Relaxed structures: amorphous SiO2/HfO2 with an oxide layer of 50% Ho and 50% Mo

Each slab has the added oxide between SiO2 below and HfO2 above. Learned potentials melted, quenched and relaxed it. DFT then relaxed only its middle, for up to 12 steps.

A slab (Hf24Ho4Mo4O114Si24), relaxed in r2SCAN:
170
Lattice="10.5 0 0 0 10.5 0 0 0 30" pbc="T T F"
O 9.397 2.346 5.229
O 8.346 4.826 5.236
O 0.727 4.237 5.263
Si 9.644 3.925 5.631
O 1.41 1.772 5.699
O 10.32 10.194 5.72
O 6.551 6.678 5.843
O 3.377 3.662 5.907
Si 10.37 1.303 6.015
Si 1.814 3.294 6.109
O 2.364 9.515 6.224
Si 7.235 5.285 6.353
O 4.699 8.564 6.448
O 6.019 4.172 6.498
Si 0.819 9.331 6.675
O 4.219 6.012 6.768
Si 5.361 7.169 6.835
Si 4.443 4.417 6.89
O 0.429 7.787 7.003
O 9.6 4.135 7.218
Si 3.451 9.07 7.352
O 9.992 1.498 7.597
O 1.483 3.366 7.707
O 7.773 5.666 7.862
O 2.749 7.837 8.19
O 0.869 9.965 8.175
Si 0.24 4.218 8.337
O 4.112 3.984 8.415
O 0.948 5.666 8.448
Si 1.226 7.245 8.352
O 5.928 7.349 8.363
O 4.053 10.207 8.355
Si 10.428 0.563 8.85
Si 6.883 6.211 9.097
O 9.044 0.045 9.527
O 6.22 0.388 9.735
O 10.134 3.733 9.749
O 6.141 4.874 9.656
Si 4.54 4.704 9.829
O 0.625 7.777 9.752
Si 4.679 10.383 9.828
O 0.934 1.369 9.854
O 4.089 6.249 10.138
Si 7.723 0.569 10.405
O 7.663 6.729 10.433
O 3.676 0.971 10.541
O 8.01 2.205 10.456
O 4.504 8.923 10.518
Si 2.092 0.848 10.888
Si 9.176 3.207 10.941
O 1.796 9.784 10.962
O 4.047 3.84 11.091
Si 4.03 7.526 11.146
Si 1.204 8.339 11.149
O 8.696 4.572 11.692
O 2.475 7.432 11.652
O 7.7 10.267 11.768
Si 7.854 5.957 11.885
O 1.787 1.556 12.301
O 9.856 2.531 12.253
O 0.145 8.077 12.286
O 1.82 4.442 12.473
O 4.947 7.431 12.471
Si 3.345 4.027 12.558
O 6.483 5.393 12.552
O 8.639 6.805 12.974
O 10.294 0.033 13.141
Si 0.355 1.491 13.077
Ho 8.794 9.104 13.112
Ho 0.681 6.12 13.166
O 3.846 2.679 13.394
Si 5.326 6.164 13.389
O 4.078 5.165 13.483
O 6.884 2.443 13.575
Mo 5.332 2.06 14.3
Ho 8.772 3.505 14.326
O 5.178 0.395 14.446
O 0.254 2.163 14.539
O 10.363 4.878 14.743
O 5.779 6.631 14.846
O 1.67 6.55 15.011
O 7.991 9.693 15.132
O 7.531 4.805 15.693
O 5.385 2.824 15.954
Si 6.672 6.127 16.11
Mo 1.063 5.325 16.185
O 10.059 8.205 16.195
O 8.836 2.673 16.281
O 1.685 3.572 16.349
Hf 0.229 1.877 16.587
O 7.504 7.428 16.604
Mo 8.634 9.003 16.634
O 1.902 0.669 16.882
O 9.651 0.248 17.009
O 5.729 5.472 17.294
O 2.602 5.714 17.268
Hf 7.216 3.338 17.389
Ho 3.867 3.811 17.402
O 10.282 5.613 17.361
O 3.859 9.698 18.012
Mo 2.639 0.276 18.486
O 8.233 9.399 18.473
O 0.272 2.256 18.62
O 5.607 3.1 18.57
O 3.424 1.913 18.719
O 7.958 1.962 18.791
O 7.879 4.569 18.782
O 0.795 7.391 19.049
Hf 9.424 0.569 19.139
O 4.415 7.227 19.12
O 0.84 10.205 19.071
Hf 2.547 6.281 19.255
O 7.812 6.922 19.274
Hf 6.029 5.867 19.422
O 3.856 4.686 19.468
Hf 9.66 5.891 19.452
O 1.147 4.869 19.693
O 6.125 9.642 20.339
O 2.794 9.845 20.357
Hf 4.503 2.962 20.45
Hf 0.69 3.113 20.499
Hf 7.74 3.161 20.496
Hf 7.763 8.539 20.495
Hf 0.827 8.721 20.555
Hf 4.466 8.657 20.558
O 9.451 4.367 20.728
O 9.464 9.707 20.687
O 6.114 4.445 20.794
O 9.538 1.845 20.93
O 6.108 1.907 21.03
O 2.533 2.337 21.012
O 9.681 7.2 21.015
O 2.538 7.313 21.024
O 6.053 7.186 21.055
O 0.816 3.146 22.647
O 4.322 3.142 22.645
O 7.822 3.144 22.646
O 0.815 8.398 22.659
O 4.321 8.394 22.657
O 7.823 8.396 22.658
O 0.823 0.618 22.846
O 4.323 0.616 22.842
O 7.824 0.616 22.846
O 4.324 5.869 22.849
O 0.824 5.871 22.853
O 7.826 5.869 22.85
Hf 2.573 1.732 23.128
Hf 6.075 1.731 23.128
Hf 9.573 1.734 23.131
Hf 2.574 6.984 23.142
Hf 6.076 6.983 23.142
Hf 9.573 6.987 23.145
Hf 0.824 4.395 24.234
Hf 4.324 4.394 24.231
Hf 7.825 4.393 24.233
Hf 4.324 9.649 24.237
Hf 7.824 9.649 24.24
Hf 0.823 9.651 24.241
O 2.573 3.101 24.599
O 6.074 3.1 24.6
O 9.572 3.101 24.606
O 2.571 8.355 24.612
O 6.073 8.354 24.614
O 9.571 8.355 24.62
O 2.575 0.296 24.659
O 6.072 0.296 24.66
O 9.574 0.298 24.662
O 2.577 5.541 24.665
O 6.074 5.54 24.664
O 9.575 5.542 24.666

A slab (Hf24Ho4Mo4O114Si24), relaxed in r2SCAN:
170
Lattice="10.5 0 0 0 10.5 0 0 0 30" pbc="T T F"
O 9.19 0.723 5.186
O 6.332 1.3 5.165
O 3.861 0.31 5.329
O 1.359 10.039 5.412
O 3.289 8.157 5.592
O 3.444 5.372 5.745
Si 7.74 1.018 5.94
Si 4.929 1.329 6.019
Si 2.856 9.693 5.975
Si 10.483 0.13 6.057
O 4.402 2.863 6.099
Si 3.821 6.833 6.372
O 5.456 6.79 6.389
O 1.947 3.514 6.744
Si 3.469 4.04 6.695
O 7.414 4.981 6.658
O 7.447 10.14 6.722
O 8.003 7.577 6.755
O 0.426 1.409 6.927
O 7.867 2.301 6.926
O 9.841 3.925 6.893
O 9.927 9.384 6.931
Si 6.879 6.454 7.083
Si 0.567 2.962 7.319
Si 8.284 3.799 7.354
Si 8.409 9.022 7.36
O 5.157 0.792 7.553
O 3.045 9.826 7.605
O 3.082 6.84 7.85
O 3.98 4.497 8.2
O 5.314 8.679 8.373
Si 4.472 10.071 8.378
O 6.716 6.516 8.703
O 0.556 2.949 8.937
O 8.104 3.951 8.946
Si 3.349 5.771 9.04
O 8.279 9.181 8.952
Si 6.719 9.065 9.594
O 1.897 5.648 9.728
O 1.669 0.835 9.859
O 3.999 10.239 9.931
O 9.474 1.163 10.126
Si 0.451 1.86 10.124
O 4.504 6.119 10.144
Si 6.09 6.449 10.168
Si 8.361 4.51 10.446
O 9.825 5.201 10.438
O 6.984 10.452 10.432
O 6.38 7.956 10.718
Si 2.688 0.071 10.85
O 7.091 5.433 10.891
Si 0.775 5.766 10.906
Si 8.48 0.308 11.094
O 0.462 7.278 11.359
O 0.755 2.469 11.585
O 8.298 3.381 11.603
O 1.751 9.443 11.56
O 9.43 9.504 11.619
O 3.332 0.921 12.051
O 1.445 4.93 12.113
Si 0.361 8.73 12.059
O 8.072 0.924 12.518
O 5.353 2.526 12.724
Si 1.247 3.447 12.769
Mo 7.082 3.251 13.084
Si 3.941 1.88 13.18
O 2.763 3.009 13.422
O 6.688 4.84 13.45
O 0.171 8.675 13.667
O 0.34 3.59 14.035
Ho 8.652 10.05 14.002
O 6.425 9.353 14.051
O 10.332 0.888 14.541
O 4.301 0.972 14.512
O 7.756 2.73 14.534
O 3.724 8.663 14.505
Mo 4.982 9.757 14.971
Ho 1.664 7.854 15.401
Ho 1.676 4.371 15.533
O 3.043 6.102 15.499
O 0.324 6.056 15.747
O 7.594 0.528 15.775
O 1.811 10.056 15.937
Mo 0.642 0.827 16.091
O 1.51 2.306 16.451
O 8.25 6.096 16.558
O 5.307 9.501 16.667
Si 9.816 6.376 16.963
O 9.762 0.249 17.132
O 5.664 6.363 17.14
O 9.909 8.008 17.098
Mo 7.664 1.448 17.271
O 8.937 2.718 17.266
O 6.153 2.296 17.381
Hf 3.638 6.238 17.405
O 2.402 7.837 17.457
O 2.349 4.643 17.592
Si 7.134 6.173 17.711
O 10.12 5.423 18.275
O 7.66 10.455 18.544
O 7.332 4.884 18.741
Hf 9.755 9.342 18.669
O 7.492 7.379 18.827
O 0.983 10.359 18.891
Ho 5.804 8.993 19.01
O 4.296 4.898 19.117
O 3.965 10.117 19.092
O 4.119 2.369 19.235
O 0.631 2.706 19.214
Hf 9.345 3.66 19.213
O 4.117 7.484 19.17
Hf 2.494 3.615 19.31
O 7.657 2.435 19.391
Hf 2.414 8.848 19.432
Hf 5.826 3.52 19.533
O 0.513 7.925 19.46
O 2.12 5.157 20.51
O 9.418 10.329 20.491
Hf 0.696 1.072 20.648
Hf 4.101 0.89 20.678
Hf 7.711 0.924 20.738
O 9.316 5.048 20.69
Hf 4.192 6.238 20.731
Hf 7.586 6.312 20.721
Hf 0.439 6.402 20.708
O 5.987 10.365 20.688
O 5.962 5.003 20.959
O 2.329 10.311 21.007
O 9.431 2.321 21.137
O 2.377 2.354 21.116
O 2.438 7.575 21.144
O 5.884 7.557 21.096
O 5.829 2.33 21.172
O 9.207 7.52 21.213
O 0.611 1.178 22.802
O 4.107 1.179 22.804
O 7.609 1.178 22.803
O 0.611 6.429 22.807
O 4.108 6.428 22.808
O 7.606 6.43 22.807
O 0.608 3.7 22.995
O 4.109 3.7 23
O 7.609 3.7 22.998
O 0.608 8.95 22.998
O 7.607 8.95 23.001
O 4.111 8.953 22.997
Hf 2.358 2.582 23.288
Hf 5.858 2.583 23.288
Hf 9.358 2.582 23.288
Hf 2.359 7.833 23.291
Hf 5.857 7.831 23.294
Hf 9.358 7.832 23.292
Hf 0.609 5.166 24.386
Hf 4.108 5.166 24.389
Hf 7.609 5.166 24.387
Hf 0.609 10.417 24.384
Hf 4.11 10.417 24.385
Hf 7.609 10.416 24.386
O 2.357 1.206 24.76
O 5.859 1.2 24.755
O 9.358 1.202 24.756
O 2.356 4.015 24.814
O 5.859 4.011 24.817
O 9.359 4.013 24.815
O 2.358 6.457 24.763
O 5.856 6.452 24.763
O 9.359 6.453 24.761
O 2.36 9.266 24.814
O 5.858 9.26 24.822
O 9.359 9.262 24.818

A slab (Hf24Ho4Mo4O114Si24), relaxed in r2SCAN:
170
Lattice="10.5 0 0 0 10.5 0 0 0 30" pbc="T T F"
O 3.067 4.83 5.222
O 5.625 4.54 5.342
O 4.667 7.1 5.29
O 2.52 8.545 5.417
O 5.421 1.825 5.602
O 1.335 2.779 5.631
Si 4.436 5.567 5.736
O 4.965 9.688 5.734
O 0.708 10.421 5.674
O 0.04 7.7 5.752
O 9.241 5.176 5.862
Si 4.02 8.399 6.026
O 3.071 0.876 6.123
O 7.597 3.036 6.101
Si 1.106 8.886 6.134
Si 1.522 1.25 6.237
Si 5.995 3.208 6.207
Si 2.011 4.146 6.264
Si 4.64 0.647 6.368
Si 10.241 6.297 6.529
O 1.077 5.396 6.718
Si 8.636 4.002 6.832
O 4.352 5.691 7.356
O 9.753 3.099 7.573
O 2.792 3.655 7.617
O 5.402 3.393 7.731
O 3.855 8.33 7.656
O 1.115 1.322 7.782
O 1.316 8.785 7.761
O 9.558 6.74 7.949
O 5.012 0.699 7.952
O 7.817 4.798 7.988
Si 4.153 4.334 8.216
Si 10.461 2.067 8.59
Si 2.661 8.774 8.678
Si 8.626 5.834 8.917
Si 4.867 0.047 9.413
O 8.957 1.929 9.428
O 7.495 6.936 9.456
O 3.286 10.066 9.463
O 5.916 9.317 9.743
O 4.313 4.038 9.802
O 2.467 7.662 9.825
O 0.812 2.4 9.954
O 9.152 4.75 10.02
Si 8.502 3.235 10.333
Si 6.382 7.802 10.298
O 5.043 1.357 10.367
O 6.875 3.306 10.369
O 4.968 6.985 10.417
Si 5.315 2.96 10.578
Si 3.506 7.336 11.037
O 2.822 6.048 11.728
O 7.003 7.911 11.77
O 9.055 3.032 11.855
Ho 0.968 1.988 12.013
O 4.904 3.209 12.124
O 3.644 8.548 12.094
O 9.413 0.606 12.195
O 9.554 8.495 12.198
O 1.262 10.229 12.392
O 2.319 3.745 12.723
Si 10.237 9.821 12.77
Si 1.974 5.363 12.886
O 0.388 5.544 12.906
Si 8.118 8.033 12.93
O 3.135 1.425 13.139
Si 8.855 1.933 13.058
Si 3.722 2.933 13.156
Hf 3.094 9.795 13.476
O 8.533 6.602 13.588
O 7.454 1.76 13.73
O 10.161 2.183 13.98
O 7.633 9.093 13.998
Si 9.853 5.871 14.176
O 2.57 5.857 14.315
O 10.17 9.751 14.409
O 4.201 3.619 14.537
O 4.764 9.771 14.666
O 2.108 8.727 14.772
O 9.47 4.57 14.97
O 0.252 6.925 15.132
Ho 7.049 0.242 15.196
Mo 2.291 6.787 15.906
Mo 0.097 8.894 15.981
O 6.062 2.212 16.141
Hf 9.597 2.846 16.083
O 3.953 7.474 16.128
Mo 4.846 3.408 16.276
O 3.026 0.2 16.389
O 8.641 1.041 16.484
Mo 4.196 9.425 16.52
O 0.873 2.635 16.663
O 9.061 8.592 16.706
O 2.262 5.432 17.031
O 0.553 10.23 17.002
O 5.775 10.187 17.01
O 3.537 2.74 17.124
O 1.381 7.872 17.062
O 5.415 4.759 17.295
O 8.919 3.983 17.622
Ho 1.886 1.346 17.942
O 4.003 9.032 18.274
Ho 8.887 10.337 18.442
O 7.128 8.915 18.897
O 0.071 1.122 19.144
O 3.906 1.071 19.14
O 7.145 1.055 19.096
O 0.237 6.419 19.099
Hf 9.19 4.972 19.237
Hf 2.003 5.283 19.202
O 7.267 5.998 19.207
O 3.771 6.476 19.155
Hf 5.554 10.204 19.255
Hf 5.344 5.119 19.397
O 0.624 3.872 19.576
O 3.452 3.92 19.588
O 9.221 8.695 20.2
O 5.776 3.394 20.324
Hf 7.368 7.656 20.426
O 8.769 3.435 20.467
O 1.98 8.589 20.537
O 5.407 8.683 20.648
Hf 0.065 2.246 20.72
Hf 3.907 2.268 20.678
Hf 7.294 2.101 20.763
Hf 0.243 7.612 20.781
Hf 3.687 7.637 20.809
O 5.516 0.888 21.115
O 2.005 1.702 21.09
O 2.017 6.066 21.1
O 5.439 6.165 21.114
O 9.026 6.276 21.11
O 8.971 0.96 21.173
O 0.245 4.328 22.709
O 3.742 4.326 22.711
O 7.242 4.327 22.709
O 0.244 9.578 22.708
O 3.742 9.577 22.709
O 7.244 9.578 22.706
O 0.245 1.605 22.902
O 3.744 1.604 22.903
O 7.243 1.604 22.902
O 0.244 6.855 22.903
O 3.744 6.853 22.906
O 7.245 6.854 22.902
Hf 1.993 0.491 23.193
Hf 5.493 0.491 23.192
Hf 8.994 0.492 23.191
Hf 1.993 5.74 23.195
Hf 5.494 5.74 23.194
Hf 8.994 5.741 23.193
Hf 0.245 3.076 24.292
Hf 3.744 3.076 24.294
Hf 7.244 3.076 24.293
Hf 0.244 8.328 24.293
Hf 3.745 8.327 24.293
Hf 7.245 8.327 24.29
O 1.995 1.929 24.717
O 5.494 1.931 24.717
O 8.993 1.929 24.716
O 1.991 4.371 24.669
O 5.493 4.372 24.668
O 8.994 4.37 24.666
O 1.994 7.18 24.718
O 5.495 7.182 24.716
O 8.994 7.18 24.718
O 1.992 9.622 24.666
O 5.495 9.622 24.665
O 8.992 9.621 24.663

A slab (Hf24Ho4Mo4O114Si24), relaxed in r2SCAN:
170
Lattice="10.5 0 0 0 10.5 0 0 0 30" pbc="T T F"
O 4.816 9.271 5.223
O 5.303 1.534 5.349
O 2.946 6.941 5.446
O 7.318 10.379 5.434
O 1.127 8.597 5.537
O 5.71 4.229 5.65
Si 5.718 0.02 5.797
O 1.994 0.681 5.866
O 5.503 6.865 5.931
Si 4.252 7.87 5.939
O 0.053 6.23 6.013
O 7.854 5.862 6.149
Si 1.434 7.113 6.132
O 9.991 10.393 6.14
Si 5.011 2.874 6.231
O 3.381 3.003 6.197
O 0.699 2.908 6.306
Si 8.499 0.38 6.446
O 8.59 2.023 6.424
Si 6.28 5.552 6.437
Si 1.025 9.971 6.365
Si 2.096 2.129 6.622
Si 9.253 5.872 6.981
Si 9.8 2.844 7.154
O 5.594 0.103 7.42
O 3.852 8.416 7.406
O 9.397 4.352 7.52
O 5.571 2.79 7.776
O 1.685 7.072 7.751
O 1.512 9.627 7.895
O 8.112 10.235 7.889
O 6.005 5.307 8.038
O 2.183 1.842 8.227
O 9.069 6.907 8.245
Si 2.499 8.381 8.287
O 10.091 1.973 8.49
Si 6.66 10.375 8.602
Si 5.738 3.947 8.915
O 6.949 8.718 9.197
Si 0.96 1.741 9.343
Si 8.355 7.852 9.398
O 4.311 4.227 9.732
O 3.144 8.533 9.722
O 6.435 0.753 9.929
O 9.527 8.87 9.94
O 6.862 3.791 10.042
O 0.851 0.341 10.191
O 1.027 3.011 10.31
O 8.156 6.681 10.531
Si 0.214 9.492 10.858
O 3.434 6.405 11.137
Si 3.847 4.829 11.188
Si 2.837 7.914 11.174
O 1.235 8.264 11.25
O 10.395 5.17 11.452
Si 6.342 0.799 11.576
Si 0.916 3.849 11.699
Si 6.698 3.854 11.67
Si 8.968 5.92 11.723
O 2.533 4.211 11.911
O 4.811 0.548 11.995
O 6.792 2.283 12.085
O 5.203 4.461 12.109
O 7.348 10.178 12.235
O 7.881 4.797 12.268
O 3.649 8.695 12.302
O 10.012 9.894 12.286
O 9.23 7.253 12.71
O 0.384 2.972 12.892
Si 3.725 10.207 12.908
O 2.313 0.406 13.038
Mo 8.512 8.958 13.11
O 7.053 8.057 13.838
Ho 0.695 1.31 14.157
O 4.452 9.995 14.328
O 0.848 6.015 14.532
O 9.015 9.451 14.664
O 6.331 2.428 14.969
O 9.201 2.023 15.126
O 2.264 2.44 15.248
Ho 4.285 3.178 15.185
O 8.642 6.554 15.48
Mo 7.297 7.918 15.781
Mo 10.415 6.088 15.944
Si 4.79 10.095 15.887
O 6.356 9.585 15.961
Mo 7.75 2.332 16.07
O 5.955 6.893 16.108
O 4.327 1.125 16.349
O 0.934 0.254 16.365
O 4.023 4.483 16.769
O 0.494 7.489 16.837
O 3.961 9.083 16.821
Hf 2.352 1.395 16.946
O 7.725 3.917 16.919
O 0.299 4.605 16.851
O 7.551 1.063 17.235
Ho 4.038 6.762 17.259
O 8.172 8.354 17.289
Ho 0.639 9.28 18.207
O 2.166 2.797 18.423
O 2.618 7.967 18.598
O 2.402 0.169 18.68
O 9.38 2.84 18.732
O 5.345 5.711 18.666
O 5.655 8.217 18.69
O 5.639 0.246 18.83
O 5.814 3.124 18.836
O 2.303 5.4 18.758
O 9.27 5.438 18.824
Hf 7.372 9.607 18.845
O 9.298 10.349 18.849
Hf 7.681 3.996 19.039
Hf 4.01 4.118 18.983
Hf 0.494 4.155 18.991
Hf 4.045 9.378 19.166
O 0.39 7.83 19.936
O 7.69 7.944 20.092
Hf 9.373 1.364 20.238
Hf 2.203 1.464 20.327
Hf 5.769 1.622 20.296
Hf 9.283 6.736 20.332
Hf 2.249 6.773 20.263
Hf 5.775 6.831 20.269
O 3.917 2.632 20.395
O 7.619 2.592 20.498
O 0.594 2.699 20.467
O 4.028 7.917 20.642
O 7.469 0.117 20.676
O 0.585 0.166 20.747
O 3.993 5.343 20.734
O 0.548 5.376 20.729
O 7.408 5.382 20.66
O 3.968 0.136 20.784
O 2.265 1.277 22.386
O 5.761 1.273 22.387
O 9.266 1.272 22.392
O 2.268 6.527 22.394
O 5.763 6.523 22.397
O 9.262 6.523 22.396
O 2.26 4 22.588
O 5.761 3.999 22.588
O 9.266 3.996 22.587
O 5.764 9.246 22.587
O 9.263 9.247 22.583
O 2.261 9.251 22.591
Hf 0.513 5.111 22.881
Hf 4.012 5.113 22.881
Hf 7.515 5.113 22.879
Hf 0.512 10.363 22.873
Hf 4.014 10.361 22.874
Hf 7.512 10.362 22.873
Hf 2.262 2.524 23.973
Hf 5.761 2.526 23.971
Hf 9.263 2.526 23.974
Hf 2.262 7.777 23.978
Hf 5.764 7.775 23.978
Hf 9.263 7.779 23.976
O 0.52 1.231 24.346
O 4.014 1.231 24.346
O 7.506 1.234 24.343
O 0.519 6.483 24.35
O 0.511 3.671 24.406
O 4.009 3.671 24.402
O 7.514 3.673 24.399
O 4.013 6.48 24.356
O 7.515 6.483 24.352
O 0.508 8.924 24.4
O 4.014 8.92 24.399
O 7.514 8.924 24.399

A slab (Hf24Ho4Mo4O114Si24), relaxed in r2SCAN:
170
Lattice="10.5 0 0 0 10.5 0 0 0 30" pbc="T T F"
O 3.835 1.949 5.287
O 5.42 7.312 5.285
O 7.179 9.641 5.447
O 4.566 9.791 5.369
O 4.214 4.76 5.534
O 2.009 0.063 5.72
O 2.869 7.014 5.824
O 0.617 8.298 5.777
O 9.753 10.49 5.778
Si 3.579 0.453 5.93
O 0.619 5.64 5.913
Si 5.799 8.831 5.851
Si 4.319 6.324 6.029
O 7.817 1.751 6.136
Si 3.627 3.347 6.133
Si 8.202 0.136 6.259
O 2.006 3.444 6.31
Si 0.658 9.84 6.275
O 9.778 3.491 6.421
Si 1.352 7.005 6.373
Si 0.667 4.243 6.743
Si 8.435 2.931 7.121
O 5.976 8.555 7.445
O 3.978 0.544 7.508
O 4.425 3.103 7.528
O 7.401 4.099 7.644
O 4.625 6.351 7.632
O 0.725 9.852 7.884
O 8.092 10.269 7.853
O 1.272 7.04 8.006
O 0.771 4.534 8.341
Si 4.677 1.736 8.367
O 8.822 2.155 8.487
Si 5.634 7.336 8.458
O 6.238 1.427 8.691
Si 7.788 0.97 8.902
O 6.863 6.361 8.907
Si 6.972 4.769 9.091
Si 1.505 5.793 9.099
Si 1.048 9.691 9.438
O 3.035 5.443 9.628
O 5.52 4.261 9.661
O 4.809 7.958 9.711
O 3.895 1.917 9.754
O 2.189 8.583 9.78
O 1.654 0.582 9.974
O 8.164 4.667 10.161
O 10.153 9.399 10.203
O 7.945 0.384 10.416
O 0.65 6.096 10.413
Si 4.283 4.885 10.563
Si 3.605 8.582 10.581
Si 3.051 0.924 10.698
O 3.998 10.113 10.884
Si 9.102 10.033 11.221
O 5.045 6.018 11.453
O 3.69 3.875 11.647
Si 8.313 4.406 11.764
O 8.147 2.863 11.915
Si 0.494 5.916 12.009
O 3.259 7.861 12.023
O 2.747 1.561 12.122
O 8.346 8.917 12.126
O 9.624 0.611 12.327
O 9.779 4.906 12.274
O 0.174 7.433 12.576
O 7.25 5.281 12.658
Si 3.699 2.7 12.761
O 1.898 5.683 12.781
O 1.157 9.65 12.788
Ho 7.094 1.497 12.931
Si 5.836 6.042 12.874
O 5.165 2.164 13.003
O 6.285 7.621 13.192
Mo 1.87 7.99 13.287
Si 0.114 0.155 13.57
Mo 7.668 8.62 13.885
O 2.958 3.165 14.137
O 4.924 5.577 14.093
O 0.859 1.322 14.338
O 2.896 9.178 14.448
O 6.987 10.131 14.374
O 9.694 9.763 14.576
O 7.917 2.501 14.659
Ho 2.957 5.242 14.765
O 1.694 7.07 14.775
O 8.269 7.695 15.168
Hf 1.939 2.248 15.745
O 10.466 3.296 15.798
O 3.55 0.916 15.9
Mo 8.835 2.779 16.125
Mo 3.191 9.636 16.24
O 4.68 8.862 16.358
O 2.333 4.128 16.568
O 1.718 8.532 16.792
Ho 10.165 9.772 16.787
O 1.24 0.777 16.946
O 8.795 1.214 17.016
O 7.968 3.993 17.068
O 8.559 9.346 18.335
O 3.196 9.813 18.418
O 3.182 2.554 18.546
O 3.145 6.226 18.487
O 0.638 2.744 18.647
O 6.073 2.771 18.644
O 0.657 6.152 18.603
O 5.864 6.244 18.631
Ho 7.126 0.805 18.66
Hf 2.044 4.42 18.652
O 8.373 6.256 18.668
O 5.941 9.524 18.672
O 0.633 9.65 18.817
Hf 7.06 4.6 18.877
Hf 1.906 7.846 18.861
Hf 1.93 0.967 18.97
Hf 7.196 7.885 19.065
O 8.754 1.007 20.005
O 8.634 4.188 20.05
Hf 4.588 2.641 20.099
Hf 9.832 6.133 20.117
Hf 4.466 6.195 20.123
Hf 4.553 9.7 20.147
Hf 9.944 2.68 20.227
O 3.414 4.404 20.207
Hf 9.715 9.651 20.201
O 3.36 7.986 20.297
O 3.409 0.895 20.412
O 8.59 7.959 20.52
O 5.915 0.906 20.571
O 0.708 0.952 20.647
O 0.662 4.456 20.613
O 5.911 4.492 20.602
O 0.636 7.843 20.572
O 5.89 7.892 20.649
O 4.755 2.683 22.281
O 10.009 2.667 22.283
O 4.758 6.173 22.282
O 10.013 6.17 22.284
O 4.756 9.671 22.274
O 10.006 9.676 22.277
O 2.034 2.677 22.481
O 7.283 2.677 22.476
O 2.036 6.174 22.477
O 7.288 6.171 22.471
O 2.033 9.676 22.469
O 7.28 9.672 22.48
Hf 0.918 0.925 22.763
Hf 6.171 0.925 22.763
Hf 0.92 4.425 22.769
Hf 6.167 4.426 22.766
Hf 0.921 7.926 22.761
Hf 6.17 7.92 22.762
Hf 3.504 2.677 23.867
Hf 8.755 2.672 23.865
Hf 3.506 6.176 23.867
Hf 8.754 6.171 23.864
Hf 3.504 9.675 23.857
Hf 8.757 9.672 23.862
O 4.797 0.927 24.23
O 10.047 0.92 24.237
O 4.798 4.428 24.241
O 10.047 4.421 24.238
O 4.798 7.926 24.234
O 10.048 7.927 24.231
O 2.357 0.923 24.288
O 7.608 0.926 24.29
O 2.357 4.428 24.298
O 7.606 4.425 24.293
O 2.357 7.929 24.288
O 7.607 7.918 24.29
